Relaxed crystal structures

La2W2N5H (Amm2), relaxed in r2SCAN:
{"group": "Amm2", "cell": {"a": 4.018, "b": 7.737, "c": 8.029}, "sites": [["La", "2a", 0, 0, 0], ["La", "2a", 0, 0, 0.4844], ["W", "4e", 0.5, 0.2546, 0.7424], ["N", "2b", 0.5, 0, 0.262], ["N", "4d", 0, 0.2302, 0.7386], ["N", "4e", 0.5, 0.2242, 0.9874], ["H", "2b", 0.5, 0, 0.6888]]}

NaLaMgWO6 (C2/m), relaxed in r2SCAN:
{"group": "C2/m", "cell": {"a": 7.768, "b": 7.857, "c": 7.874, "beta": 90.13}, "sites": [["Na", "4g", 0, 0.248, 0], ["La", "4h", 0, 0.2469, 0.5], ["Mg", "4i", 0.252, 0, 0.7547], ["W", "4i", 0.2486, 0, 0.2331], ["O", "4i", 0.0101, 0, 0.2062], ["O", "4i", 0.1969, 0, 0.4941], ["O", "4i", 0.3027, 0, 0.009], ["O", "4i", 0.4902, 0, 0.3083], ["O", "8j", 0.2517, 0.2406, 0.2671]]}

Ba2La2ZnW2O12 (R-3), relaxed in r2SCAN:
{"group": "R-3", "cell": {"a": 5.698, "c": 27.456}, "sites": [["Ba", "6c", 0, 0, 0.1338], ["La", "6c", 0, 0, 0.293], ["Zn", "3a", 0, 0, 0], ["W", "6c", 0, 0, 0.4185], ["O", "18f", 0.0084, 0.4662, 0.1175], ["O", "18f", 0.0283, 0.4476, 0.2949]]}

Ba2LaWO6 (P4/mnc), relaxed in r2SCAN:
{"group": "P4/mnc", "cell": {"a": 6.068, "c": 8.699}, "sites": [["Ba", "4d", 0, 0.5, 0.25], ["La", "2a", 0, 0, 0], ["W", "2b", 0, 0, 0.5], ["O", "4e", 0, 0, 0.273], ["O", "8h", 0.2375, 0.3113, 0]]}

KSrLaWO6 (P42/nnm), relaxed in r2SCAN:
{"group": "P4_2/nnm", "origin": 2, "cell": {"a": 8.504, "c": 8.374}, "sites": [["K", "4c", 0.25, 0.25, 0.25], ["Sr", "2a", 0.25, 0.75, 0.25], ["Sr", "2b", 0.75, 0.25, 0.25], ["La", "4e", 0, 0, 0.5], ["W", "4f", 0, 0, 0], ["O", "8m", 0.0425, 0.9575, 0.2217], ["O", "16n", 0.0044, 0.723, 0.5432]]}

NaBaLaWO6 (Pnnn), relaxed in r2SCAN:
{"group": "Pnnn", "origin": 2, "cell": {"a": 8.4, "b": 8.469, "c": 8.483}, "sites": [["Na", "2a", 0.25, 0.25, 0.25], ["Na", "2c", 0.25, 0.25, 0.75], ["Ba", "2b", 0.75, 0.25, 0.25], ["Ba", "2d", 0.25, 0.75, 0.25], ["La", "4e", 0.5, 0.5, 0.5], ["W", "4f", 0, 0, 0], ["O", "8m", 0.0402, 0.724, 0.4858], ["O", "8m", 0.0514, 0.0249, 0.221], ["O", "8m", 0.2205, 0.0281, 0.9445]]}

LaWO4Cl (Pnma), relaxed in r2SCAN:
{"group": "Pnma", "cell": {"a": 19.218, "b": 5.809, "c": 4.014}, "sites": [["La", "4c", 0.1025, 0.25, 0.2472], ["W", "4c", 0.3193, 0.25, 0.1816], ["O", "4c", 0.2285, 0.25, 0.257], ["O", "4c", 0.3233, 0.25, 0.7399], ["O", "8d", 0.1341, 0.0176, 0.7516], ["Cl", "4c", 0.4845, 0.25, 0.7523]]}
